Relaxed surfaces of CoHf20Zr6C27 (Fm-3m)

Miller indices refer to the conventional cell with roughly a = 13.9 Å. A slab's termination, or an adsorbate's site, needn't be the most stable one. Unless it was free, the lattice is the bulk crystal's, which may come from another functional.

A (100) slab (54 C, 2 Co, 40 Hf and 12 Zr atoms), relaxed in r2SCAN with the first 36 atoms held:
108
Lattice="9.8444 0 0 0 9.8444 0 0 0 26.6493" pbc="T T F"
C 0 0 12.188
C 3.302 0 12.188
C 6.542 0 12.188
Zr 1.661 1.661 12.188
Hf 4.922 1.672 12.188
Zr 8.184 1.661 12.188
C 0 3.302 12.188
C 3.315 3.315 12.188
C 6.529 3.315 12.188
Hf 1.672 4.922 12.188
Co 4.922 4.922 12.188
Hf 8.172 4.922 12.188
C 0 6.542 12.188
C 3.315 6.529 12.188
C 6.529 6.529 12.188
Zr 1.661 8.184 12.188
Hf 4.922 8.172 12.188
Zr 8.184 8.184 12.188
Zr 0 0 14.537
Hf 3.285 0 14.511
Hf 6.56 0 14.511
C 1.651 1.651 14.523
C 4.922 1.651 14.501
C 8.193 1.651 14.523
Hf 0 3.285 14.511
Hf 3.297 3.297 14.486
Hf 6.547 3.297 14.486
C 1.651 4.922 14.501
C 4.922 4.922 14.461
C 8.193 4.922 14.501
Hf 3.297 6.547 14.486
Hf 6.547 6.547 14.486
Hf 0 6.56 14.511
C 1.651 8.193 14.523
C 4.922 8.193 14.501
C 8.193 8.193 14.523
C 0 0 7.533
C 3.286 0 7.561
C 6.558 0 7.561
Hf 1.646 1.646 7.626
Hf 4.922 1.637 7.636
Hf 8.199 1.646 7.626
C 0 3.286 7.561
C 3.268 3.268 7.553
C 6.576 3.268 7.553
Hf 1.637 4.922 7.636
Zr 4.922 4.922 7.634
Hf 8.207 4.922 7.636
C 0 6.558 7.561
C 3.268 6.576 7.553
C 6.576 6.576 7.553
Hf 1.646 8.199 7.626
Hf 4.922 8.207 7.636
Hf 8.199 8.199 7.626
C 1.654 1.654 9.84
C 8.191 1.654 9.84
C 1.654 8.191 9.84
C 8.191 8.191 9.84
Zr 0 0 9.876
Hf 3.287 0 9.891
Hf 6.557 0 9.891
C 4.922 1.653 9.863
Hf 0 3.287 9.891
Hf 3.302 3.302 9.91
Hf 6.542 3.302 9.91
C 1.653 4.922 9.863
C 4.922 4.922 9.882
C 8.192 4.922 9.863
Hf 3.302 6.542 9.91
Hf 6.542 6.542 9.91
Hf 0 6.557 9.891
C 4.922 8.192 9.863
C 0 0 16.842
Hf 1.639 1.639 16.81
Hf 4.922 1.636 16.806
Hf 8.205 1.639 16.81
C 3.273 3.273 16.848
C 6.572 3.273 16.848
Hf 1.636 4.922 16.806
Zr 4.922 4.922 16.794
Hf 8.209 4.922 16.806
C 3.273 6.572 16.848
C 6.572 6.572 16.848
Hf 1.639 8.205 16.81
Hf 4.922 8.209 16.806
Hf 8.205 8.205 16.81
C 3.273 0 16.855
C 6.571 0 16.855
C 0 3.273 16.855
C 0 6.571 16.855
Co 0 0 18.79
Hf 3.231 0 19.067
Hf 6.614 0 19.067
C 1.601 1.601 19.094
C 4.922 1.604 19.145
C 8.244 1.601 19.094
Hf 0 3.231 19.067
Zr 3.259 3.259 19.093
Zr 6.585 3.259 19.093
C 1.604 4.922 19.145
C 4.922 4.922 19.143
C 8.24 4.922 19.145
Hf 0 6.614 19.067
Zr 3.259 6.585 19.093
Zr 6.585 6.585 19.093
C 1.601 8.244 19.094
C 4.922 8.24 19.145
C 8.244 8.244 19.094

A (100) slab (54 C, 2 Co, 40 Hf and 12 Zr atoms), relaxed in r2SCAN:
108
Lattice="9.8444 0 0 0 9.8444 0 0 0 26.6581" pbc="T T F"
C 1.658 1.658 7.523
C 8.186 1.658 7.523
C 4.922 4.922 7.47
C 1.658 8.186 7.523
C 8.186 8.186 7.523
Zr 0 0 7.554
Hf 3.293 0 7.613
Hf 6.551 0 7.613
C 4.922 1.649 7.558
Hf 0 3.293 7.613
Hf 3.306 3.306 7.634
Hf 6.538 3.306 7.634
C 1.649 4.922 7.558
C 8.195 4.922 7.558
Hf 3.306 6.538 7.634
Hf 6.538 6.538 7.634
Hf 0 6.551 7.613
C 4.922 8.195 7.558
C 0 0 9.828
C 3.298 0 9.835
C 6.546 0 9.835
C 0 3.298 9.835
C 3.325 3.325 9.84
C 6.52 3.325 9.84
C 0 6.546 9.835
C 3.325 6.52 9.84
C 6.52 6.52 9.84
Zr 1.656 1.656 9.866
Hf 4.922 1.672 9.873
Zr 8.189 1.656 9.866
Hf 1.672 4.922 9.873
Hf 8.173 4.922 9.873
Zr 1.656 8.189 9.866
Hf 4.922 8.173 9.873
Zr 8.189 8.189 9.866
Co 4.922 4.922 9.97
Hf 3.294 3.294 12.149
Hf 6.551 3.294 12.149
C 4.922 4.922 12.114
Hf 3.294 6.551 12.149
Hf 6.551 6.551 12.149
Zr 0 0 12.21
Hf 3.286 0 12.175
Hf 6.559 0 12.175
C 4.922 1.649 12.153
C 1.651 1.651 12.176
C 8.193 1.651 12.176
Hf 0 3.286 12.175
C 1.649 4.922 12.153
C 8.196 4.922 12.153
Hf 0 6.559 12.175
C 1.651 8.193 12.176
C 4.922 8.196 12.153
C 8.193 8.193 12.176
Zr 4.922 4.922 14.448
C 0 0 14.544
C 3.273 0 14.505
C 6.571 0 14.505
Hf 1.628 1.628 14.509
Hf 4.922 1.637 14.483
Hf 8.216 1.628 14.509
C 0 3.273 14.505
C 3.271 3.271 14.482
C 6.574 3.271 14.482
Hf 1.637 4.922 14.483
Hf 8.208 4.922 14.483
C 0 6.571 14.505
C 3.271 6.574 14.482
C 6.574 6.574 14.482
Hf 1.628 8.216 14.509
Hf 4.922 8.208 14.483
Hf 8.216 8.216 14.509
Co 0 0 16.689
Hf 3.25 0 16.785
Hf 6.594 0 16.785
C 1.598 1.598 16.818
C 4.922 1.624 16.824
C 8.247 1.598 16.818
Hf 0 3.25 16.785
Zr 3.267 3.267 16.793
Zr 6.578 3.267 16.793
C 1.624 4.922 16.824
C 4.922 4.922 16.83
C 8.221 4.922 16.824
Hf 0 6.594 16.785
Zr 3.267 6.578 16.793
Zr 6.578 6.578 16.793
C 1.598 8.247 16.818
C 4.922 8.221 16.824
C 8.247 8.247 16.818
Hf 1.616 1.616 19.025
Hf 4.922 1.629 19.045
Hf 8.229 1.616 19.025
Hf 1.629 4.922 19.045
Hf 8.216 4.922 19.045
Hf 1.616 8.229 19.025
Hf 4.922 8.216 19.045
Hf 8.229 8.229 19.025
C 3.273 0 19.1
C 6.571 0 19.1
C 0 3.273 19.1
C 3.264 3.264 19.136
C 6.58 3.264 19.136
Zr 4.922 4.922 19.104
C 0 6.571 19.1
C 3.264 6.58 19.136
C 6.58 6.58 19.136
C 0 0 19.188
